Relaxed crystal structures

KSb4O6Br (P6/mmm), relaxed in r2SCAN+rVV10:
{"group": "P6/mmm", "cell": {"a": 5.719, "c": 9.221}, "sites": [["K", "1a", 0, 0, 0], ["Sb", "4h", "1/3", "2/3", 0.2866], ["O", "6i", 0.5, 0, 0.1708], ["Br", "1b", 0, 0, 0.5]]}

CsSb4O6Br (P6/mmm), relaxed in r2SCAN+rVV10:
{"group": "P6/mmm", "cell": {"a": 5.746, "c": 9.559}, "sites": [["Cs", "1a", 0, 0, 0], ["Sb", "4h", "1/3", "2/3", 0.2943], ["O", "6i", 0.5, 0, 0.1832], ["Br", "1b", 0, 0, 0.5]]}
